Relaxed structures from a DFT study of N on O's site in amorphous In-Zn oxide (In:Zn = 2:1)

They can include metastable forms and reference structures, such as a clean host or a free molecule. Learned potentials proposed many of the starting structures, and made any amorphous part.

A periodic cell (In48NO95Zn24, charge -1), relaxed in HSE06:
168
Lattice="13.0295 0 0 0 13.0295 0 0 0 13.0295" pbc="T T T"
In 9.011 6.289 0.128
O 0.509 11.669 0.116
O 0.214 2.296 0.233
O 10.976 5.35 0.325
O 9.395 2.748 0.365
O 6.883 6.247 0.547
O 0.407 6.728 0.621
In 7.703 1.605 0.764
In 2.163 2.211 0.804
Zn 1.74 5.274 0.777
O 10.137 7.969 0.815
O 3.245 6.583 0.965
O 8.124 9.784 0.967
In 12.321 10.319 1.022
O 4.271 1.939 1.055
O 5.369 10.245 1.145
Zn 2.118 11.872 1.123
In 12.358 0.546 1.21
In 6.516 8.342 1.223
Zn 4.827 0.029 1.343
In 1.779 8.246 1.455
In 6.991 4.477 1.632
O 6.85 12.714 1.59
In 10.718 3.725 1.67
In 11.7 6.831 1.779
O 1.511 0.552 1.956
O 2.28 3.946 2.023
O 11.556 11.819 2.141
O 8.933 5.069 2.18
O 12.793 8.776 2.289
O 2.321 10.226 2.293
O 11.475 2.001 2.52
O 6.792 2.477 2.474
Zn 9.297 9.034 2.47
Zn 4.757 2.822 2.705
O 5.355 4.764 2.894
O 11.843 5.027 2.924
In 3.941 6.375 2.879
O 7.835 7.812 2.941
O 5.106 8.11 3.026
In 4.407 10.308 2.981
O 4.188 12.423 3.028
O 8.967 0.431 3.401
O 2.114 7.319 3.38
O 10.545 7.679 3.43
In 7.588 11.843 3.448
Zn 2.628 0.427 3.603
Zn 10.497 11.951 3.69
Zn 2.31 3.809 3.933
In 9.039 6.244 3.926
O 9.217 10.486 3.914
O 3.403 2.223 3.99
Zn 1.729 10.701 4.144
O 6.225 10.437 4.195
In 10.567 1.701 4.351
In 7.438 1.789 4.365
In 12.183 8.569 4.369
In 6.597 8.344 4.542
O 8.99 3.066 4.617
O 3.6 5.428 4.747
In 12.165 4.771 4.936
O 1.524 12.486 4.873
O 3.605 10.377 4.951
In 5.597 4.917 5.117
O 7.168 6.253 5.06
O 11.316 12.972 5.074
O 6.899 12.963 5.18
In 1.791 6.496 5.263
O 12.757 6.773 5.314
O 0.694 9.566 5.28
O 5.927 2.908 5.365
O 1.255 4.386 5.458
Zn 5.205 11.734 5.537
O 10.217 5.67 5.588
Zn 0.003 0.339 5.726
Zn 4.29 1.872 5.659
O 11.495 3.026 5.726
Zn 9.292 9.815 5.89
O 11.078 9.083 6.097
O 4.108 0.104 6.291
O 7.76 8.566 6.256
In 9.599 3.788 6.499
In 3.183 9.191 6.52
Zn 2.393 12.384 6.667
O 1.114 1.583 6.771
O 4.978 8.271 6.93
O 7.741 4.333 7.147
In 11.248 7.05 7.057
O 2.338 7.354 7.073
O 9.393 0.955 7.192
O 5.447 5.449 7.215
In 12.905 10.103 7.194
In 7.617 12.789 7.242
In 1.973 3.479 7.31
In 7.515 6.394 7.308
O 9.104 11.167 7.278
O 3.931 2.741 7.447
Zn 6.478 9.47 7.402
O 5.869 11.313 7.434
O 12.607 12.176 7.431
O 2.012 10.541 7.481
Zn 10.665 12.501 7.599
In 6.019 3.381 7.767
O 12.629 5.489 7.818
O 6.389 1.336 7.953
O 9.415 6.853 8.03
Zn 4.375 0.808 8.171
In 4.127 6.675 8.214
O 12.597 8.284 8.168
O 10.171 3.783 8.449
Zn 0.971 6.695 8.54
In 0.643 0.814 8.664
O 2.667 5.193 8.702
O 2.566 12.956 8.707
Zn 9.93 1.875 8.774
In 12.129 3.848 8.96
O 1.148 3.066 9.227
O 7.047 9.566 9.248
O 11.881 1.687 9.274
In 8.961 10.682 9.404
Zn 2.049 10.966 9.366
O 7.597 12.393 9.419
O 6.95 6.493 9.574
In 5.67 11.378 9.618
O 10.558 12.101 9.664
O 6.175 3.239 9.868
O 0.256 10.458 9.871
O 4.175 7.758 9.981
O 10.056 9.031 10.024
O 4.972 0.358 10.086
In 6.912 1.291 10.131
In 9.274 6.916 10.059
In 12.209 8.646 10.259
O 0.89 7.283 10.416
O 3.611 10.961 10.423
O 8.972 1.915 10.454
In 2.621 4.066 10.501
In 6.298 8.263 10.668
O 0.931 0.336 10.772
O 11.232 6.841 10.834
In 3.081 0.155 10.999
In 6.694 4.828 11.011
Zn 2.524 8.022 10.98
O 11.68 3.823 11.051
In 12.421 11.779 11.229
In 9.554 0.054 11.318
In 12.495 1.874 11.39
O 8.736 5.129 11.366
Zn 9.719 3.436 11.525
O 4.545 4.845 11.537
O 6.007 10.524 11.503
O 3.108 2.285 11.642
O 8.232 7.821 11.707
O 8.844 11.123 11.682
In 12.559 5.675 11.852
O 1.394 4.761 11.968
O 7.462 0.42 12.117
O 11.669 9.832 12.156
N 11.367 0.303 12.291
In 9.618 9.306 12.251
Zn 4.781 2.96 12.427
In 4.137 10.195 12.417
O 5.299 8.132 12.489
Zn 4.505 6.423 12.574
O 2.436 9.021 12.618
O 6.623 3.379 12.841
O 3.621 12.297 12.92
In 7.169 11.389 12.975
